Relaxed structures: amorphous SiO2/HfO2 with an oxide layer of 50% Sc and 50% Ti

Each slab has the added oxide between SiO2 below and HfO2 above. Learned potentials melted, quenched and relaxed it. DFT then relaxed only its middle, for up to 12 steps.

A slab (Hf24O110Sc4Si24Ti4), relaxed in r2SCAN:
166
Lattice="10.5 0 0 0 10.5 0 0 0 29" pbc="T T F"
O 5.003 0.852 5.343
O 7.592 0.254 5.352
O 8.409 8.034 5.358
O 2.281 0.068 5.629
O 10.147 10.115 5.578
O 7.334 5.437 5.73
O 4.732 4.597 5.792
O 6.743 2.852 5.898
Si 8.635 9.6 5.88
Si 6.46 1.243 6.013
Si 3.574 0.929 6.141
O 3.147 2.494 6.096
O 2.041 4.934 6.066
O 9.927 5.965 6.163
Si 8.407 6.592 6.188
Si 6.264 4.363 6.348
Si 3.355 4.049 6.481
Si 0.918 10.482 6.527
Si 0.693 5.272 6.934
O 0.814 1.424 7.249
O 8.428 9.501 7.489
O 3.861 0.274 7.617
O 6.341 0.931 7.605
O 0.218 3.897 7.599
O 7.872 6.981 7.68
O 0.94 9.397 7.731
O 5.873 8.886 7.796
O 6.105 4.55 7.98
O 3.555 4.084 8.107
O 1.153 6.205 8.161
Si 7.405 8.448 8.185
Si 0.314 2.493 8.34
Si 5.293 10.36 8.258
O 9.287 2.164 8.733
Si 4.897 4.13 9.02
Si 0.817 9.434 9.338
O 4.765 5.686 9.579
O 1.224 2.566 9.69
Si 0.966 6.456 9.742
O 10.116 10.41 9.735
O 7.517 8.513 9.809
O 5.128 10.273 9.845
O 0.429 7.976 9.907
Si 9.159 1.173 10.044
O 2.159 9.973 10.082
O 5.043 3.216 10.318
O 10.375 5.474 10.421
O 7.76 0.52 10.506
O 2.371 6.322 10.53
Si 3.959 6.325 10.79
O 4.445 7.858 11.002
Si 7.707 9.484 11.104
Si 4.868 9.394 11.166
O 9.781 1.959 11.313
Si 0.836 2.441 11.286
Si 2.254 10.303 11.694
Si 4.955 3.801 11.877
O 1.758 1.316 11.971
Si 10.345 5.057 12.017
O 4.353 5.317 12.016
O 6.283 9.423 12.026
O 0.942 3.828 12.105
O 8.841 9.065 12.103
O 3.841 10.198 12.099
O 8.915 4.412 12.412
O 6.451 3.72 12.451
O 1.501 9.202 12.518
O 3.928 2.806 12.612
O 0.139 6.323 12.922
Sc 10.405 8.273 12.984
Si 7.656 4.235 13.386
O 7.351 5.547 14.24
Sc 5.937 9.588 14.348
Ti 3.768 2.528 14.384
O 7.944 3.029 14.522
O 4.836 0.833 14.692
O 10.345 9.073 14.835
O 5.141 3.427 14.958
O 7.29 8.259 15.044
O 7.352 0.32 15.059
O 2.45 1.267 15.239
O 2.497 3.822 15.312
O 1.796 6.787 15.364
Sc 6.271 1.969 15.668
O 10.173 2.166 15.745
Si 8.87 3.094 15.89
O 4.728 8.902 15.891
Hf 7.657 6.467 15.966
Hf 8.625 9.554 15.957
Ti 1.458 2.454 16.215
O 9.209 4.641 16.196
Ti 2.154 5.426 16.407
Sc 3.766 0.149 16.45
O 9.233 7.591 16.515
Hf 0.717 8.187 16.456
O 5.811 6.646 16.802
O 4.859 1.779 17.144
O 7.79 2.562 17.052
O 2.381 9.195 17.264
O 10.236 9.881 17.258
O 1.168 4.005 17.355
Ti 4.634 7.819 17.487
O 0.72 6.358 17.601
O 3.269 6.304 17.696
O 2.277 1.794 17.782
O 7.721 9.754 17.825
O 8.039 5.917 17.985
Hf 9.836 4.848 18.247
O 4.648 9.645 18.363
O 9.851 2.816 18.665
Hf 4.547 2.447 18.979
O 6.024 3.934 19.1
O 5.869 7.631 19.147
Hf 7.784 2.524 19.217
Hf 9.739 9.688 19.171
Hf 1.866 6.481 19.344
O 0.813 8.288 19.293
Hf 2.458 9.745 19.271
O 6.15 1.23 19.435
Hf 1.32 2.665 19.398
Hf 6.768 5.821 19.418
Hf 6.557 9.622 19.383
O 0.814 0.538 19.568
O 3.198 3.891 19.65
O 0.712 4.805 19.734
O 8.581 0.755 19.886
O 3.401 0.997 19.904
O 8.418 4.452 19.884
O 3.253 7.902 19.876
O 8.462 8.233 19.889
O 2.025 2.651 21.472
O 7.274 2.655 21.483
O 2.022 6.155 21.476
O 7.269 6.157 21.488
O 2.021 9.646 21.472
O 7.268 9.65 21.485
O 4.554 2.651 21.673
O 9.801 2.652 21.677
O 4.552 6.151 21.67
O 9.798 6.152 21.677
O 4.55 9.648 21.678
O 9.797 9.648 21.681
Hf 3.44 0.899 21.955
Hf 8.688 0.9 21.966
Hf 3.438 4.4 21.954
Hf 8.686 4.401 21.969
Hf 3.435 7.899 21.957
Hf 8.682 7.9 21.971
Hf 0.778 2.648 23.06
Hf 6.023 2.649 23.066
Hf 0.773 6.149 23.062
Hf 6.018 6.15 23.07
Hf 0.777 9.646 23.061
Hf 6.022 9.648 23.07
O 2.071 0.897 23.425
O 7.318 0.902 23.438
O 2.072 4.396 23.429
O 7.318 4.397 23.444
O 2.071 7.902 23.436
O 7.318 7.904 23.449
O 4.876 0.901 23.489
O 10.131 0.9 23.489
O 4.875 4.402 23.486
O 10.13 4.402 23.491
O 4.875 7.896 23.489
O 10.129 7.897 23.493

A slab (Hf24O110Sc4Si24Ti4), relaxed in r2SCAN:
166
Lattice="10.5 0 0 0 10.5 0 0 0 29" pbc="T T F"
O 1.678 7.81 5.282
O 2.26 10.498 5.515
O 1.025 2.388 5.725
O 9.948 6.637 5.747
O 1.518 5.007 5.78
O 4.038 8.484 5.934
Si 2.509 8.99 6.04
O 7.526 5.428 6.053
Si 1.042 6.544 6.064
Si 2.102 1.363 6.39
O 3.497 2.172 6.38
O 5.216 6.1 6.415
O 5.687 0.768 6.54
O 5.747 3.474 6.455
Si 0.705 3.779 6.5
O 9.637 4.157 6.473
Si 9.001 5.64 6.602
Si 6.244 4.941 6.901
Si 4.938 7.596 6.943
Si 4.978 2.168 6.995
O 6.199 8.6 7.215
O 2.074 9.091 7.593
O 1.365 6.654 7.663
Si 6.011 10.142 7.681
O 1.629 1.094 7.939
O 0.963 3.523 8.102
O 8.922 6.267 8.094
O 7.383 0.137 8.349
O 4.189 7.248 8.311
O 9.574 1.588 8.398
O 6.573 4.87 8.508
O 4.911 2.234 8.638
Si 1.471 7.997 8.588
Si 0.591 2.062 8.742
O 4.709 10.22 8.707
O 10.448 8.305 9.015
Si 8.236 1.189 9.217
O 7.329 2.484 9.401
Si 9.446 7.058 9.39
Si 4.528 1.002 9.694
Si 6.927 3.986 9.846
Si 3.78 6.949 9.867
O 2.248 7.544 9.897
O 3.697 5.371 10.118
O 8.186 7.625 10.24
O 3.028 0.874 10.322
O 0.849 2.409 10.253
O 8.222 4.633 10.508
O 10.484 6.311 10.499
O 8.934 0.735 10.685
O 5.635 3.878 10.857
O 5.503 0.925 11.009
Si 2.049 1.849 11.183
O 4.378 7.744 11.181
Si 4.133 4.325 11.318
O 3.011 3.123 11.463
Si 0.784 7.347 11.701
Si 8.461 7.753 11.847
Sc 9.577 4.701 11.881
Si 9.823 1.262 12.017
O 10.004 8.292 11.991
O 1.97 8.409 12.104
O 1.017 1.04 12.171
O 9.536 2.808 12.279
Si 3.561 8.446 12.445
O 8.35 6.299 12.542
O 7.566 8.893 12.53
Si 5.224 0.699 12.611
O 4.08 5.093 12.697
O 0.929 6.059 12.712
O 4.194 9.928 12.71
O 9.259 0.351 13.265
O 4.821 2.039 13.4
O 6.588 0.462 13.537
Si 7.931 10.031 13.627
O 3.57 7.706 13.91
O 6.243 7.043 14.145
O 9.629 4.734 14.324
Sc 4.762 5.812 14.327
Sc 7.804 5.741 14.459
Ti 0.348 6.003 14.503
O 6.249 4.293 14.669
O 9.713 7.38 14.678
Ti 6.014 2.453 14.88
O 8.046 9.421 15.149
O 1.046 9.11 15.656
Sc 6.234 8.152 15.792
Hf 2.966 8.32 15.815
O 7.525 1.879 15.858
O 1.437 6.269 15.942
Ti 9.853 8.728 15.972
O 4.466 6.782 16.131
O 4.843 2.124 16.16
O 7.727 6.697 16.179
O 4.456 9.547 16.156
O 9.88 7.623 17.532
O 9.484 10.068 17.461
Hf 4.305 0.899 17.637
Hf 8.114 1.119 17.556
O 2.73 7.657 17.749
O 6.302 0.166 17.848
O 10.046 2.106 17.834
O 2.557 2.265 17.777
O 6.222 7.799 17.833
O 2.506 10.332 17.817
O 2.84 5.124 17.945
O 9.751 5.094 17.854
O 6.243 5.178 17.944
Hf 1.053 6.276 18.042
Hf 8.011 6.343 18.093
Hf 4.527 6.413 18.175
Ti 1.118 1.275 18.383
O 7.843 2.624 18.905
O 4.708 2.542 19.009
Hf 2.852 3.662 19.287
Hf 9.765 3.663 19.276
Hf 2.711 8.978 19.339
Hf 9.718 8.988 19.269
Hf 6.266 9.181 19.311
Hf 6.247 3.78 19.37
O 0.958 7.793 19.494
O 8.078 7.814 19.483
O 4.459 7.839 19.598
O 1.077 2.522 19.744
O 0.999 5.007 19.72
O 0.894 10.371 19.739
O 4.448 10.354 19.659
O 8.069 10.351 19.739
O 4.508 5.019 19.834
O 8.058 4.997 19.808
O 2.754 3.92 21.433
O 6.256 3.92 21.434
O 9.756 3.922 21.436
O 2.756 9.17 21.422
O 6.253 9.173 21.423
O 9.756 9.175 21.421
O 2.755 1.196 21.617
O 6.255 1.197 21.62
O 9.755 1.201 21.618
O 2.756 6.444 21.628
O 6.256 6.445 21.626
O 9.756 6.447 21.616
Hf 1.004 0.082 21.904
Hf 4.504 0.08 21.902
Hf 8.005 0.083 21.903
Hf 1.004 5.33 21.917
Hf 4.505 5.33 21.918
Hf 8.006 5.329 21.918
Hf 2.755 2.662 23.012
Hf 6.255 2.662 23.015
Hf 9.755 2.663 23.016
Hf 2.756 7.919 23.009
Hf 6.256 7.919 23.009
Hf 9.756 7.917 23.003
O 1.005 1.513 23.435
O 4.503 1.514 23.433
O 8.005 1.513 23.437
O 1.006 3.956 23.389
O 4.504 3.956 23.387
O 8.004 3.955 23.391
O 1.001 6.768 23.439
O 4.506 6.769 23.441
O 8.009 6.77 23.438
O 1.004 9.208 23.375
O 4.503 9.209 23.376
O 8.002 9.209 23.372

A slab (Hf24O110Sc4Si24Ti4), relaxed in r2SCAN:
166
Lattice="10.5 0 0 0 10.5 0 0 0 29" pbc="T T F"
O 0.426 2.668 5.232
O 5.72 2.302 5.297
O 3.056 2.138 5.354
O 8.345 2.953 5.384
O 6.562 4.777 5.862
Si 6.883 3.196 5.992
Si 4.426 1.811 6.145
Si 9.728 3.36 6.092
Si 1.737 2.535 6.187
O 10.031 4.957 6.217
O 4.343 6.039 6.186
O 3.531 8.483 6.265
O 1.696 6.511 6.365
O 4.562 0.267 6.521
Si 3.181 6.99 6.767
Si 5.746 5.693 6.911
O 1.871 3.975 6.956
Si 0.891 5.282 7.057
O 1.403 1.349 7.263
O 6.633 6.939 7.399
Si 4.098 9.515 7.388
O 4.299 2.592 7.568
O 6.863 2.815 7.587
O 9.836 2.84 7.646
O 9.449 0.381 8.121
Si 0.095 1.511 8.219
O 5.412 4.876 8.272
O 5.341 8.984 8.277
Si 5.512 3.273 8.387
O 3.284 7.019 8.401
O 7.892 8.933 8.449
O 2.936 9.624 8.539
O 0.522 5.616 8.596
Si 6.588 8.017 8.603
Si 8.478 10.197 9.23
Si 2.709 8.208 9.382
O 0.839 1.547 9.672
O 1.125 8.184 9.697
O 7.385 0.682 9.928
O 5.811 2.833 9.894
Si 10.371 5.469 10.051
O 9.553 4.084 10.214
O 9.433 6.799 10.157
O 6.219 7.753 10.18
O 9.364 9.507 10.379
Si 10.231 8.162 10.529
O 3.57 7.9 10.719
Si 6.749 1.897 10.836
Si 5.051 8.442 11.144
O 4.726 10.053 11.069
Si 1.324 1.363 11.217
O 0.923 5.487 11.326
O 8.027 2.555 11.594
Si 9.449 3.29 11.64
O 2.931 1.469 11.651
O 0.93 10.404 11.727
O 0.261 2.365 11.936
O 5.707 1.607 12.038
Si 4.346 0.713 12.144
O 0.023 8.051 12.11
O 5.546 8.222 12.652
O 9.599 4.398 12.826
Si 0.779 9.264 12.832
Si 0.582 5.102 12.887
O 2.246 8.911 13.351
O 1.712 4.102 13.489
O 4.415 0.245 13.745
O 0.519 6.266 14
O 10.417 9.717 14.122
Hf 5.856 9.112 14.408
O 7.782 9.905 14.425
O 4.039 4.822 14.577
Si 2.629 4.146 14.829
Ti 2.575 8.972 15.138
Si 9.167 9.287 15.066
O 6.568 7.379 15.175
O 4.176 8.164 15.196
O 6.247 2.147 15.493
O 2.601 2.632 15.463
O 9.212 7.715 15.505
Sc 4.786 6.271 15.639
Sc 4.383 1.312 15.748
O 9.223 2.255 15.685
Ti 0.383 6.427 15.802
Ti 7.714 1.265 15.897
O 1.872 5.053 16.012
O 1.484 7.879 15.993
Ti 7.786 6.257 16.067
O 9.38 5.274 16.178
O 5.776 10.25 16.182
O 2.596 10.487 16.154
Sc 0.591 2.288 16.305
O 6.33 5.113 16.259
O 9.298 10.232 16.351
O 4.164 6.259 17.673
O 7.622 1.121 17.814
O 0.66 1.073 17.875
O 4.194 1.115 17.855
O 0.68 3.612 17.91
O 0.643 6.242 17.913
O 7.722 6.444 17.869
O 4.162 3.79 18.073
O 4.136 9.044 18.12
O 7.663 3.85 18.227
Hf 2.407 5.016 18.208
O 0.656 9.084 18.22
O 7.64 9.094 18.195
Hf 5.912 4.936 18.309
Hf 5.878 10.231 18.277
Hf 2.419 10.253 18.292
Sc 9.428 4.999 18.37
Hf 9.414 10.213 18.37
Hf 4.171 2.365 19.539
Hf 4.162 7.612 19.529
Hf 0.653 2.375 19.582
Hf 7.662 2.387 19.567
Hf 0.65 7.574 19.561
Hf 7.67 7.637 19.598
O 2.423 1.196 19.729
O 5.923 1.199 19.722
O 9.389 1.207 19.735
O 2.455 6.428 19.657
O 5.9 6.438 19.669
O 9.393 6.471 19.779
O 2.349 3.75 19.938
O 5.867 3.701 20.026
O 9.504 3.7 20.026
O 2.437 8.946 20.012
O 5.872 8.951 20.014
O 9.396 8.955 20.041
O 0.657 2.56 21.689
O 4.159 2.56 21.686
O 7.667 2.558 21.689
O 0.656 7.811 21.678
O 4.158 7.812 21.679
O 7.662 7.807 21.681
O 0.655 5.085 21.881
O 4.156 5.084 21.882
O 7.659 5.084 21.881
O 0.656 10.338 21.873
O 4.161 10.338 21.875
O 7.66 10.335 21.87
Hf 2.404 3.971 22.172
Hf 5.907 3.972 22.173
Hf 9.407 3.967 22.176
Hf 2.406 9.224 22.159
Hf 5.909 9.221 22.163
Hf 9.408 9.218 22.159
Hf 0.656 1.303 23.268
Hf 4.16 1.307 23.268
Hf 7.66 1.3 23.268
Hf 0.655 6.559 23.265
Hf 4.155 6.56 23.265
Hf 7.658 6.557 23.267
O 2.409 2.598 23.643
O 5.907 2.598 23.642
O 9.407 7.85 23.637
O 2.404 7.851 23.631
O 5.903 7.852 23.637
O 2.407 0.156 23.688
O 5.912 0.156 23.691
O 9.406 0.151 23.689
O 9.408 2.595 23.651
O 2.404 5.41 23.695
O 5.907 5.412 23.695
O 9.405 5.408 23.698

A slab (Hf24O110Sc4Si24Ti4), relaxed in r2SCAN:
166
Lattice="10.5 0 0 0 10.5 0 0 0 29" pbc="T T F"
O 8.34 2.939 5.232
O 9.342 5.638 5.472
O 2.795 9.296 5.663
O 4.373 0.968 5.82
O 0.444 3.66 5.83
O 0.24 7.899 5.796
Si 9.357 4.074 5.918
O 2.63 5.498 5.937
O 7.881 7.636 6.193
O 5.598 9.187 6.243
Si 9.432 7.019 6.339
O 2.979 3.093 6.437
O 5.832 3.13 6.361
Si 4.148 9.952 6.368
O 5.072 6.774 6.53
Si 1.552 8.604 6.535
Si 7.42 2.819 6.641
Si 1.805 4.212 6.562
Si 4.413 2.364 6.669
Si 6.339 7.835 6.807
Si 3.541 6.37 6.985
O 8.438 3.956 7.316
O 2.469 7.542 7.4
O 0.802 9.751 7.399
O 7.462 1.465 7.574
O 9.897 6.681 7.88
O 1.189 4.68 8.019
O 3.784 10.035 7.96
O 4.423 2.023 8.257
O 3.766 5.393 8.26
O 6.7 7.83 8.384
Si 0.62 0.262 8.638
O 9.77 1.144 8.625
O 1.883 1.278 8.639
Si 3.447 0.871 8.822
Si 0.252 5.694 8.88
Si 8.202 1.289 9.028
O 9.752 4.7 9.696
O 7.441 0.07 9.774
O 7.36 5.519 9.793
Si 3.733 6.355 9.769
Si 6.721 7.008 9.761
O 3.094 7.898 9.856
O 8.162 2.539 10.019
O 1.065 9.764 9.951
O 0.933 6.467 10.149
O 5.23 6.68 10.24
O 3.486 0.207 10.278
Si 2.576 9.325 10.493
O 7.691 7.931 10.633
Si 8.596 5.109 10.72
O 3.056 5.404 10.903
Si 6.855 10.434 11.299
Si 1.579 5.766 11.527
O 5.478 9.623 11.463
Si 8.111 2.354 11.641
O 9.049 6.25 11.82
O 6.746 1.482 11.873
O 8.208 3.991 11.941
O 0.675 4.596 12.116
Si 8.377 7.907 12.13
O 2.901 9.179 12.103
O 7.937 9.674 12.225
O 9.269 1.628 12.437
Si 4.367 9.675 12.661
O 9.795 8.435 12.817
O 1.895 6.66 12.911
O 4.323 0.722 13.168
O 7.242 7.31 13.157
Hf 9.661 4.771 13.485
Sc 9.222 0.027 13.654
O 4.865 8.795 13.928
O 0.143 3.234 14.326
Hf 0.482 8.01 14.407
Ti 2.88 6.097 14.53
O 0.494 10.106 14.487
O 10.054 6.289 14.634
Si 4.144 1.099 14.719
Ti 6.493 7.949 14.655
O 3.414 2.537 14.844
O 7.808 9.274 14.793
O 4.559 6.457 14.939
O 8.39 4.016 14.977
O 2.326 7.638 15.228
O 3.102 0.019 15.36
O 8.797 1.136 15.519
O 5.546 1.149 15.577
O 2.287 4.693 15.597
Ti 9.653 2.814 15.706
O 6.985 6.606 15.882
Si 2.468 3.126 16.025
Sc 3.839 8.734 16.217
O 1.178 2.12 16.32
O 5.544 4.26 16.316
Hf 1.241 0.017 16.417
O 0.286 8.596 16.416
O 5.801 8.861 16.373
Hf 7.205 10.416 16.37
Sc 8.009 5.047 16.713
Hf 5.297 6.045 16.893
O 9.911 4.209 17.072
Sc 5.552 2.547 17.232
O 3.351 2.986 17.419
O 7.6 3.147 17.568
O 2.819 9.752 17.613
O 3.701 7.024 17.666
O 8.453 9.609 17.753
O 8.914 6.657 18.046
O 6.41 0.692 18.114
Hf 10.155 8.331 18.3
O 0.538 10.479 18.332
O 6.521 5.583 18.447
O 0.93 6.375 18.43
Ti 10.409 4.893 18.672
O 1.186 3.756 19.134
O 5.393 3.049 19.213
Hf 3.141 3.253 19.434
Hf 2.651 6.923 19.43
O 6.368 8.424 19.439
Hf 7.374 3.174 19.529
Hf 2.221 10.095 19.517
Hf 7.452 10.111 19.463
Hf 7.528 6.891 19.557
O 1.121 8.395 19.701
O 8.808 4.792 19.922
O 3.247 1.357 20.002
O 8.346 1.488 19.995
O 3.543 5.143 20.011
O 8.883 8.507 20.024
O 3.571 8.587 20.056
O 2.294 3.232 21.675
O 7.545 3.232 21.665
O 2.295 6.731 21.677
O 7.546 6.732 21.665
O 2.294 10.234 21.676
O 7.545 10.233 21.666
O 4.82 3.228 21.871
O 10.072 3.229 21.866
O 4.82 6.727 21.869
O 10.073 6.729 21.864
O 4.82 10.228 21.871
O 10.071 10.227 21.867
Hf 3.707 1.478 22.163
Hf 8.959 1.478 22.151
Hf 3.707 4.977 22.162
Hf 8.959 4.979 22.15
Hf 3.708 8.477 22.161
Hf 8.959 8.478 22.15
Hf 1.042 3.227 23.258
Hf 6.296 3.227 23.252
Hf 1.041 6.727 23.258
Hf 6.295 6.727 23.252
Hf 1.042 10.227 23.259
Hf 6.296 10.227 23.253
O 2.336 1.481 23.635
O 7.589 1.48 23.623
O 2.336 4.978 23.634
O 7.588 4.98 23.621
O 2.337 8.48 23.632
O 7.588 8.479 23.62
O 5.149 1.477 23.684
O 10.395 1.478 23.678
O 5.149 4.978 23.683
O 10.395 4.979 23.68
O 5.148 8.477 23.683
O 10.394 8.477 23.68

A slab (Hf24O110Sc4Si24Ti4), relaxed in r2SCAN:
166
Lattice="10.5 0 0 0 10.5 0 0 0 28" pbc="T T F"
O 6.88 1.986 5.071
O 9.453 3.037 5.061
O 0.9 5.006 5.165
O 8.8 5.603 5.285
O 7.811 8.13 5.306
O 8.746 0.333 5.444
O 3.539 5.602 5.462
Si 8.409 1.913 5.647
O 6.226 5.941 5.564
O 4.389 0.881 5.724
Si 9.922 4.499 5.681
O 1.839 7.519 5.675
O 4.967 3.49 5.77
Si 2.026 5.938 5.928
Si 7.684 6.596 5.908
Si 5.539 1.998 5.994
O 10.185 8.838 5.994
O 2.057 10.131 5.976
Si 4.941 5.082 6.081
Si 8.664 9.329 6.054
Si 1.22 8.806 6.418
Si 3.386 0.126 6.765
O 8.416 2.32 7.218
O 10.035 4.465 7.31
O 5.978 1.661 7.54
O 1.813 5.718 7.529
O 7.998 6.759 7.522
O 3.985 9.291 7.451
O 8.048 9.364 7.575
O 4.933 5.23 7.684
O 3.024 1.074 8.008
O 1.264 8.725 8.039
O 1.68 3.224 8.107
Si 0.859 4.606 8.224
O 5.887 7.891 8.233
Si 7.259 2.281 8.334
Si 7.469 8.053 8.374
Si 2.883 2.439 8.826
Si 4.512 8.521 8.752
O 6.835 3.736 8.916
O 4.285 3.173 8.962
Si 5.336 4.373 8.969
O 3.597 7.322 9.373
O 7.699 1.221 9.458
Si 0.776 9.381 9.48
O 0.34 5.076 9.635
O 10.033 10.485 9.568
O 7.902 7.751 9.939
O 4.924 9.535 9.997
O 2.022 10.222 10.003
O 9.634 2.713 10.147
O 5.174 5.339 10.239
Si 9.082 1.127 10.285
O 2.49 2.217 10.367
Si 9.877 4.249 10.615
Si 3.879 6.275 10.609
O 0.6 8.212 10.584
O 2.679 5.215 10.937
O 8.664 5.267 10.882
Si 2.28 0.832 11.129
Si 8.184 6.802 11.262
Si 5.019 10.181 11.49
O 5.964 1.01 11.554
O 3.525 0.187 11.922
O 8.829 0.912 11.864
O 0.386 4.031 11.891
O 4.189 7.106 11.928
Si 1.716 4.992 12.24
O 6.925 6.438 12.232
O 9.271 7.554 12.202
Si 0.379 7.844 12.159
O 1.227 1.139 12.289
O 1.079 6.435 12.551
O 5.573 9.223 12.671
Ti 7.054 1.58 12.9
O 8.171 3.109 12.87
Sc 10.144 2.314 13.022
Ti 5.48 7.349 13.235
O 0.963 8.821 13.318
O 2.379 4.252 13.483
Sc 6.892 4.624 13.522
O 5.822 2.798 13.805
Sc 2.047 0.205 14.043
O 5.259 5.682 14.132
O 7.192 0.375 14.287
O 4.08 0.497 14.38
O 10.472 0.992 14.432
O 0.001 3.82 14.571
O 4.165 7.991 14.608
O 6.804 8.02 14.566
O 7.992 5.213 15.027
Hf 5.447 9.645 15.004
O 9.325 8.982 15.095
Ti 1.744 4.037 15.345
Sc 0.65 8.134 15.339
O 2.425 1.988 15.434
Hf 4.657 2.329 15.398
Hf 8.942 0.443 15.527
O 1.8 5.997 15.531
Hf 3.814 6.159 15.53
O 8.421 2.419 15.726
Ti 9.087 4.035 15.809
O 3.606 4.119 15.767
O 1.715 9.779 15.83
Hf 7.922 8.033 16.244
O 5.446 0.7 16.442
O 9.902 7.112 16.669
O 5.89 3.244 16.753
O 5.843 8.705 16.826
O 10.3 0.478 17.048
O 0.825 3.272 16.997
Hf 1.7 1.056 17.083
O 8.127 9.847 17.285
O 4.297 6.487 17.35
O 8.696 4.333 17.695
O 3.224 0.362 18.075
O 7.713 7.026 18.065
Hf 5.127 10.453 18.292
Hf 6.848 3.276 18.388
Hf 9.684 6.836 18.638
Hf 5.715 6.94 18.564
O 8.556 1.98 18.75
Hf 10.196 3.329 18.689
Hf 9.388 0.084 18.758
O 10.367 8.676 19.03
O 0.634 1.513 19.11
O 5.929 1.596 19.114
O 0.332 5.227 19.144
O 6.156 5.043 19.165
O 5.768 8.778 19.284
O 4.552 3.401 20.82
O 9.802 3.396 20.812
O 4.552 6.901 20.819
O 9.8 6.899 20.812
O 4.554 10.403 20.82
O 9.803 10.401 20.816
O 1.833 3.402 21.007
O 7.081 3.403 21.013
O 1.832 6.9 21.012
O 7.082 6.904 21.019
O 1.833 10.399 21.011
O 7.083 10.405 21.014
Hf 0.718 1.65 21.293
Hf 5.967 1.653 21.303
Hf 0.72 5.149 21.294
Hf 5.97 5.153 21.304
Hf 0.72 8.65 21.295
Hf 5.97 8.654 21.302
Hf 3.303 3.4 22.403
Hf 8.557 3.4 22.401
Hf 3.306 6.899 22.404
Hf 8.559 6.901 22.403
Hf 3.305 10.4 22.402
Hf 8.557 10.403 22.402
O 2.16 1.653 22.819
O 4.603 1.65 22.779
O 7.412 1.654 22.827
O 9.855 1.651 22.772
O 9.855 5.149 22.769
O 2.16 5.15 22.824
O 4.604 5.152 22.778
O 7.414 5.151 22.83
O 4.604 8.65 22.775
O 9.855 8.646 22.771
O 2.161 8.651 22.825
O 7.413 8.657 22.829
